Relaxed structures from a DFT study of interstitial Ta at the 30° Shockley partial in Si (Fd-3m)

They can include metastable forms and reference structures, such as a clean host or a free molecule. Learned potentials proposed many of the starting structures, and made any amorphous part.

The defect in the dipole's cell (Si576Ta, charge +2, net moment 3 μB), relaxed in r2SCAN:
577
Lattice="20.5541 -18.8822 0.9265 19.5229 18.8822 -0.7957 0 0 15.3992" pbc="T T T"
Si 11.992 9.028 -0.32
Si 27.563 9.824 -0.268
Si 16.499 5.89 -0.151
Si 25.38 6.673 -0.178
Si 25.358 9.021 -0.185
Si 14.232 9.809 -0.203
Si 14.259 12.176 -0.183
Si 16.549 3.534 -0.085
Si 23.222 3.531 -0.074
Si 23.17 5.883 -0.123
Si 18.724 6.669 -0.123
Si 18.705 9.025 -0.139
Si 20.928 9.807 -0.134
Si 20.939 12.164 -0.106
Si 23.158 12.949 -0.132
Si 16.5 12.952 -0.117
Si 23.194 15.305 -0.066
Si 21.014 2.741 -0.046
Si 16.561 15.312 -0.044
Si 18.803 16.105 -0.018
Si 12.379 -0.408 0.141
Si 18.911 -0.396 0.082
Si 14.551 0.391 0.068
Si 21.115 0.387 0.061
Si 12.422 -2.776 0.266
Si 25.755 -2.751 0.251
Si 28.086 -6.665 0.401
Si 10.284 -6.029 0.431
Si 10.284 -3.721 0.436
Si 30.323 -3.455 0.438
Si 30.321 -5.845 0.501
Si 8.047 -6.726 0.557
Si 5.877 -2.773 0.671
Si 32.594 -2.736 0.819
Si 5.953 -0.393 0.849
Si 3.789 0.409 0.94
Si 39.557 -0.41 1.066
Si 37.365 0.393 1.117
Si 4.068 2.763 1.162
Si 6.335 3.53 1.243
Si 32.809 -0.394 1.272
Si 33.149 3.563 1.343
Si 6.379 5.894 1.319
Si 33.17 5.982 1.44
Si 8.628 6.646 1.518
Si 30.868 2.801 1.592
Si 28.7 6.715 1.595
Si 28.68 9.057 1.633
Si 10.876 9.837 1.578
Si 9.185 -0.623 1.717
Si 10.95 2.694 1.68
Si 13.136 5.88 1.68
Si 26.5 5.9 1.74
Si 15.356 9.03 1.735
Si 24.25 9.801 1.749
Si 13.173 3.517 1.762
Si 26.537 3.548 1.766
Si 19.84 5.882 1.811
Si 15.366 6.669 1.758
Si 22.057 6.666 1.801
Si 22.035 9.018 1.787
Si 17.588 9.81 1.783
Si 24.252 12.149 1.775
Si 17.607 12.169 1.811
Si 19.836 12.953 1.828
Si 28.809 -0.405 1.933
Si 24.473 0.386 1.936
Si 17.677 2.746 1.863
Si 24.339 2.74 1.852
Si 19.894 3.528 1.868
Si 19.889 15.31 1.9
Si 22.114 16.106 1.882
Si 15.595 -0.397 2.042
Si 22.266 -0.401 1.977
Si 11.246 0.368 2.038
Si 17.8 0.394 2.004
Si 17.981 -16.122 2.09
Si 20.203 -15.317 2.076
Si 20.25 -12.961 2.148
Si 20.176 -3.533 2.113
Si 15.726 -2.751 2.128
Si 22.394 -2.754 2.117
Si 15.859 -12.151 2.205
Si 22.478 -12.177 2.167
Si 15.833 -9.8 2.221
Si 22.49 -9.818 2.196
Si 18.05 -9.02 2.191
Si 24.722 -9.042 2.244
Si 18.019 -6.667 2.179
Si 24.706 -6.681 2.222
Si 13.574 -5.901 2.241
Si 20.236 -5.887 2.169
Si 13.527 -3.547 2.193
Si 26.893 -3.537 2.217
Si 11.371 -9.049 2.319
Si 26.938 -5.898 2.3
Si 9.168 -2.883 2.328
Si 29.119 -2.726 2.298
Si 30.871 0.571 2.271
Si 29.201 -9.853 2.401
Si 11.374 -6.709 2.368
Si 31.449 -6.662 2.46
Si 6.94 -5.956 2.5
Si 6.961 -3.617 2.546
Si 33.698 -5.91 2.659
Si 33.743 -3.545 2.732
Si 7.256 0.366 2.697
Si 36.01 -2.775 2.813
Si 2.72 -0.408 2.859
Si 0.529 0.399 2.91
Si 36.291 -0.417 3.036
Si 34.114 0.364 3.116
Si 7.479 2.706 3.151
Si 34.239 2.73 3.308
Ta 32.027 4.431 3.425
Si 32.056 6.882 3.439
Si 9.748 3.433 3.537
Si 29.668 3.656 3.54
Si 9.754 5.824 3.477
Si 29.763 6.034 3.548
Si 11.993 9.029 3.531
Si 11.988 6.648 3.578
Si 14.23 9.813 3.649
Si 27.575 9.812 3.585
Si 14.316 2.737 3.728
Si 27.55 2.713 3.724
Si 16.493 5.885 3.699
Si 23.177 5.883 3.723
Si 18.718 6.667 3.727
Si 25.387 6.677 3.672
Si 18.704 9.024 3.71
Si 25.362 9.026 3.665
Si 20.928 9.809 3.715
Si 14.253 12.182 3.672
Si 20.944 12.166 3.742
Si 16.494 12.954 3.738
Si 23.166 12.951 3.716
Si 27.685 0.352 3.842
Si 21.021 2.742 3.801
Si 16.541 3.528 3.767
Si 23.23 3.53 3.776
Si 16.549 15.314 3.813
Si 23.216 15.309 3.779
Si 18.789 16.105 3.838
Si 18.953 -0.392 3.92
Si 25.502 -0.414 3.914
Si 14.437 0.388 3.949
Si 21.158 0.39 3.899
Si 21.283 -16.117 3.995
Si 16.902 -15.301 4.031
Si 23.524 -15.321 4.021
Si 19.058 -2.745 4.028
Si 12.225 -0.427 4.048
Si 16.938 -12.951 4.113
Si 23.581 -12.962 4.095
Si 19.156 -12.165 4.085
Si 19.152 -9.81 4.114
Si 21.376 -9.031 4.118
Si 21.35 -6.675 4.104
Si 16.913 -5.883 4.106
Si 23.576 -5.901 4.132
Si 16.85 -3.531 4.053
Si 23.517 -3.545 4.066
Si 12.415 -2.773 4.124
Si 25.739 -2.759 4.106
Si 25.822 -12.188 4.161
Si 25.845 -9.821 4.183
Si 12.509 -9.697 4.25
Si 14.752 -9.009 4.164
Si 14.7 -6.66 4.157
Si 28.085 -9.043 4.299
Si 28.09 -6.664 4.251
Si 10.241 -5.911 4.294
Si 30.33 -5.849 4.348
Si 10.224 -3.55 4.3
Si 30.339 -3.461 4.286
Si 8.043 -6.723 4.408
Si 5.918 -2.792 4.513
Si 6.134 -0.431 4.636
Si 32.624 -2.745 4.654
Si 3.926 0.391 4.744
Si 30.916 0.589 4.718
Si 32.98 -0.408 5.023
Si 39.496 -0.409 4.954
Si 37.301 0.393 5.02
Si 4.087 2.754 5.002
Si 6.349 3.519 5.077
Si 6.388 5.887 5.16
Si 30.922 2.823 5.412
Si 33.213 3.565 5.386
Si 33.172 5.999 5.387
Si 8.633 6.645 5.363
Si 10.875 9.839 5.429
Si 10.922 2.681 5.545
Si 13.126 5.869 5.533
Si 28.691 6.712 5.526
Si 28.678 9.054 5.503
Si 13.158 3.502 5.616
Si 26.488 5.901 5.597
Si 15.36 6.661 5.608
Si 22.058 6.666 5.647
Si 15.355 9.025 5.583
Si 22.034 9.017 5.635
Si 17.588 9.806 5.631
Si 24.248 9.799 5.601
Si 24.248 12.147 5.629
Si 28.972 -0.373 5.706
Si 17.681 2.747 5.709
Si 24.324 2.738 5.715
Si 19.897 3.53 5.715
Si 26.518 3.551 5.666
Si 19.841 5.883 5.658
Si 17.611 12.165 5.657
Si 19.841 12.952 5.674
Si 19.896 15.309 5.742
Si 22.124 16.107 5.723
Si 15.63 -0.398 5.847
Si 17.826 0.395 5.825
Si 24.435 0.386 5.838
Si 17.961 -16.121 5.946
Si 20.189 -15.316 5.931
Si 22.238 -0.404 5.857
Si 20.245 -12.959 6.005
Si 22.474 -12.172 6.021
Si 15.858 -12.142 6.05
Si 22.49 -9.813 6.048
Si 18.051 -9.017 6.045
Si 18.017 -6.665 6.036
Si 20.234 -5.888 6.023
Si 13.534 -3.551 6.042
Si 20.172 -3.534 5.966
Si 15.731 -2.751 5.971
Si 22.389 -2.755 5.973
Si 11.089 0.349 5.988
Si 15.835 -9.793 6.09
Si 24.724 -9.034 6.095
Si 24.714 -6.672 6.072
Si 13.578 -5.904 6.089
Si 26.949 -5.884 6.147
Si 26.912 -3.517 6.066
Si 29.151 -2.704 6.137
Si 11.369 -9.048 6.208
Si 11.376 -6.711 6.179
Si 29.202 -9.855 6.251
Si 31.445 -6.66 6.316
Si 9.142 -2.872 6.306
Si 6.934 -5.959 6.355
Si 6.943 -3.621 6.425
Si 33.69 -5.902 6.517
Si 33.732 -3.532 6.601
Si 35.995 -2.772 6.674
Si 2.781 -0.406 6.655
Si 0.588 0.398 6.72
Si 7.09 0.394 6.651
Si 36.163 -0.408 6.933
Si 9.141 -0.62 6.961
Si 33.946 0.39 7.046
Si 7.449 2.724 7.021
Si 34.22 2.741 7.274
Si 9.746 5.83 7.331
Si 32.014 6.734 7.302
Si 9.733 3.442 7.393
Si 29.837 3.561 7.391
Si 29.824 5.914 7.404
Si 11.984 6.649 7.428
Si 11.993 9.028 7.38
Si 27.561 9.823 7.437
Si 16.498 5.89 7.548
Si 25.375 6.673 7.529
Si 25.357 9.021 7.516
Si 14.232 9.809 7.495
Si 14.259 12.177 7.516
Si 27.838 0.413 7.641
Si 14.33 2.738 7.574
Si 27.652 2.757 7.566
Si 16.549 3.534 7.615
Si 23.216 3.531 7.634
Si 23.166 5.883 7.575
Si 18.723 6.669 7.577
Si 18.705 9.026 7.561
Si 20.928 9.807 7.565
Si 20.939 12.164 7.593
Si 23.158 12.949 7.568
Si 16.501 12.951 7.582
Si 23.194 15.305 7.633
Si 25.626 -0.401 7.735
Si 21.01 2.74 7.654
Si 16.562 15.31 7.656
Si 18.804 16.105 7.681
Si 21.293 -16.117 7.836
Si 12.379 -0.408 7.84
Si 18.91 -0.396 7.782
Si 14.55 0.391 7.768
Si 21.114 0.387 7.763
Si 16.899 -15.304 7.898
Si 23.533 -15.323 7.86
Si 23.586 -12.964 7.939
Si 19.147 -12.166 7.938
Si 16.84 -3.532 7.906
Si 23.528 -3.536 7.914
Si 19.048 -2.748 7.88
Si 16.924 -12.948 7.973
Si 25.828 -12.194 8.005
Si 19.154 -9.81 7.967
Si 25.847 -9.825 8.03
Si 14.714 -9.024 8.022
Si 21.377 -9.028 7.97
Si 14.686 -6.674 8.012
Si 21.356 -6.672 7.954
Si 16.897 -5.886 7.959
Si 23.583 -5.893 7.981
Si 12.422 -2.776 7.967
Si 25.755 -2.75 7.954
Si 12.5 -9.803 8.11
Si 28.085 -9.044 8.148
Si 28.087 -6.663 8.102
Si 10.283 -6.027 8.143
Si 10.283 -3.72 8.138
Si 30.326 -3.451 8.145
Si 30.322 -5.842 8.202
Si 8.047 -6.726 8.254
Si 5.877 -2.773 8.37
Si 32.597 -2.726 8.526
Si 5.953 -0.393 8.549
Si 3.788 0.409 8.64
Si 39.557 -0.41 8.765
Si 37.366 0.395 8.819
Si 4.066 2.763 8.861
Si 6.334 3.53 8.942
Si 32.815 -0.386 8.987
Si 6.379 5.894 9.018
Si 33.099 3.624 9.167
Si 33.143 5.96 9.192
Si 8.628 6.646 9.218
Si 28.689 6.725 9.32
Si 28.686 9.062 9.333
Si 10.876 9.838 9.277
Si 9.185 -0.622 9.417
Si 10.95 2.695 9.38
Si 30.9 2.863 9.351
Si 13.136 5.88 9.379
Si 26.498 5.897 9.44
Si 15.357 9.031 9.434
Si 13.173 3.517 9.461
Si 26.539 3.545 9.492
Si 19.839 5.882 9.511
Si 15.366 6.669 9.457
Si 22.056 6.666 9.502
Si 22.035 9.018 9.487
Si 17.588 9.81 9.482
Si 24.25 9.801 9.451
Si 24.253 12.149 9.475
Si 17.608 12.169 9.51
Si 19.837 12.953 9.528
Si 28.823 -0.388 9.645
Si 24.471 0.389 9.642
Si 17.676 2.746 9.563
Si 24.342 2.742 9.553
Si 19.893 3.529 9.569
Si 19.889 15.309 9.599
Si 22.114 16.106 9.582
Si 15.595 -0.397 9.742
Si 22.267 -0.401 9.678
Si 11.246 0.369 9.737
Si 17.8 0.394 9.704
Si 17.98 -16.119 9.801
Si 20.202 -15.317 9.778
Si 20.176 -3.533 9.813
Si 22.394 -2.753 9.818
Si 15.725 -2.75 9.829
Si 20.249 -12.96 9.852
Si 22.478 -12.177 9.867
Si 15.83 -12.148 9.909
Si 15.829 -9.8 9.933
Si 22.49 -9.818 9.897
Si 18.045 -9.02 9.893
Si 24.723 -9.041 9.944
Si 18.018 -6.668 9.881
Si 24.708 -6.679 9.922
Si 13.571 -5.9 9.945
Si 20.236 -5.887 9.87
Si 13.527 -3.547 9.893
Si 26.898 -3.532 9.919
Si 26.939 -5.894 10
Si 9.168 -2.881 10.029
Si 29.122 -2.713 9.999
Si 30.883 0.604 9.959
Si 29.201 -9.853 10.101
Si 11.383 -9.054 10.057
Si 11.376 -6.718 10.075
Si 31.45 -6.662 10.161
Si 6.941 -5.957 10.199
Si 6.961 -3.618 10.245
Si 33.699 -5.91 10.358
Si 33.747 -3.546 10.433
Si 7.256 0.366 10.397
Si 36.013 -2.777 10.513
Si 2.72 -0.408 10.559
Si 0.529 0.398 10.61
Si 36.293 -0.423 10.736
Si 34.129 0.376 10.827
Si 7.478 2.706 10.85
Si 34.211 2.756 11.015
Si 32.024 6.727 11.127
Si 9.748 3.433 11.236
Si 29.781 3.718 11.234
Si 9.754 5.824 11.176
Si 29.788 6.025 11.244
Si 11.993 9.029 11.231
Si 11.988 6.648 11.277
Si 14.231 9.812 11.348
Si 27.577 9.814 11.285
Si 14.317 2.738 11.428
Si 27.647 2.763 11.413
Si 16.493 5.886 11.399
Si 23.178 5.883 11.424
Si 18.719 6.667 11.428
Si 25.387 6.676 11.373
Si 18.705 9.025 11.41
Si 25.365 9.025 11.365
Si 20.929 9.808 11.415
Si 14.254 12.18 11.371
Si 20.945 12.165 11.441
Si 16.495 12.952 11.438
Si 23.167 12.951 11.415
Si 27.689 0.396 11.539
Si 21.023 2.742 11.502
Si 16.542 3.528 11.467
Si 23.23 3.53 11.476
Si 16.551 15.312 11.513
Si 23.216 15.308 11.478
Si 18.79 16.104 11.538
Si 18.953 -0.393 11.62
Si 25.518 -0.403 11.613
Si 14.438 0.389 11.649
Si 21.157 0.39 11.6
Si 21.283 -16.118 11.695
Si 16.89 -15.309 11.742
Si 23.524 -15.321 11.721
Si 19.056 -2.747 11.727
Si 12.225 -0.426 11.747
Si 16.927 -12.954 11.811
Si 23.581 -12.963 11.795
Si 19.146 -12.167 11.784
Si 19.151 -9.811 11.814
Si 21.375 -9.031 11.818
Si 21.351 -6.675 11.803
Si 16.905 -5.887 11.806
Si 23.577 -5.898 11.831
Si 16.849 -3.535 11.753
Si 23.521 -3.543 11.765
Si 12.415 -2.772 11.824
Si 25.741 -2.75 11.805
Si 25.823 -12.188 11.86
Si 12.512 -9.825 11.946
Si 25.845 -9.821 11.882
Si 14.716 -9.021 11.865
Si 14.696 -6.673 11.856
Si 28.085 -9.043 11.998
Si 28.091 -6.664 11.95
Si 10.243 -5.91 11.995
Si 30.329 -5.848 12.047
Si 10.225 -3.55 12.001
Si 30.341 -3.46 11.985
Si 8.045 -6.723 12.108
Si 5.919 -2.794 12.213
Si 6.134 -0.432 12.336
Si 32.625 -2.746 12.352
Si 3.926 0.39 12.444
Si 30.93 0.599 12.413
Si 32.981 -0.416 12.716
Si 39.497 -0.41 12.656
Si 37.303 0.393 12.719
Si 4.088 2.754 12.701
Si 6.349 3.519 12.776
Si 33.122 3.625 12.938
Si 6.388 5.887 12.859
Si 33.15 5.959 13.018
Si 30.931 2.854 13.051
Si 8.633 6.644 13.063
Si 10.875 9.838 13.128
Si 10.922 2.681 13.245
Si 13.127 5.87 13.233
Si 28.69 6.725 13.201
Si 28.687 9.061 13.204
Si 13.158 3.502 13.316
Si 26.535 3.546 13.334
Si 26.496 5.898 13.294
Si 15.36 6.662 13.308
Si 22.059 6.665 13.347
Si 15.355 9.025 13.283
Si 22.035 9.017 13.336
Si 17.588 9.806 13.332
Si 24.249 9.799 13.299
Si 24.249 12.147 13.329
Si 28.982 -0.368 13.387
Si 17.682 2.747 13.409
Si 24.339 2.742 13.41
Si 19.898 3.53 13.415
Si 19.843 5.883 13.358
Si 17.611 12.165 13.358
Si 19.841 12.951 13.374
Si 19.897 15.308 13.442
Si 22.124 16.107 13.422
Si 15.63 -0.397 13.546
Si 17.826 0.395 13.524
Si 24.437 0.389 13.532
Si 17.967 -16.121 13.645
Si 20.193 -15.316 13.633
Si 22.242 -0.403 13.556
Si 20.246 -12.959 13.7
Si 22.474 -12.172 13.719
Si 15.834 -12.146 13.747
Si 22.491 -9.813 13.746
Si 18.046 -9.019 13.743
Si 18.016 -6.668 13.733
Si 20.233 -5.888 13.722
Si 13.534 -3.551 13.741
Si 20.173 -3.534 13.665
Si 15.731 -2.751 13.67
Si 22.389 -2.754 13.671
Si 11.089 0.35 13.687
Si 15.831 -9.798 13.776
Si 24.724 -9.034 13.795
Si 24.714 -6.672 13.77
Si 13.577 -5.904 13.785
Si 26.949 -5.884 13.845
Si 26.913 -3.517 13.762
Si 29.15 -2.699 13.831
Si 29.202 -9.855 13.95
Si 11.385 -9.062 13.871
Si 11.38 -6.725 13.872
Si 31.445 -6.662 14.014
Si 9.142 -2.871 14.005
Si 6.935 -5.959 14.055
Si 6.943 -3.622 14.125
Si 33.691 -5.906 14.216
Si 33.732 -3.538 14.295
Si 35.994 -2.773 14.373
Si 2.781 -0.407 14.355
Si 0.588 0.397 14.42
Si 7.091 0.394 14.35
Si 36.161 -0.409 14.631
Si 9.142 -0.619 14.661
Si 33.944 0.39 14.733
Si 7.45 2.724 14.721
Si 34.204 2.749 14.796
Si 29.841 3.554 15.041
Si 9.746 5.829 15.031
Si 32.02 6.722 14.955
Si 9.733 3.442 15.092
Si 29.828 5.909 15.077
Si 11.984 6.649 15.128
Si 27.657 2.755 15.247
Si 27.842 0.41 15.324
Si 14.33 2.738 15.274
Si 25.628 -0.402 15.428
Si 21.297 -16.118 15.536
Si 16.893 -15.306 15.595
Si 23.536 -15.324 15.56
Si 23.587 -12.965 15.638
Si 19.149 -12.167 15.633
Si 16.84 -3.533 15.604
Si 23.528 -3.537 15.612
Si 19.048 -2.748 15.578
Si 16.927 -12.951 15.652
Si 25.828 -12.194 15.704
Si 19.154 -9.811 15.661
Si 25.847 -9.826 15.729
Si 14.714 -9.026 15.71
Si 21.377 -9.029 15.668
Si 14.686 -6.676 15.707
Si 21.356 -6.672 15.652
Si 16.897 -5.887 15.656
Si 23.583 -5.894 15.679
Si 12.502 -9.812 15.786
Si 28.085 -9.045 15.847
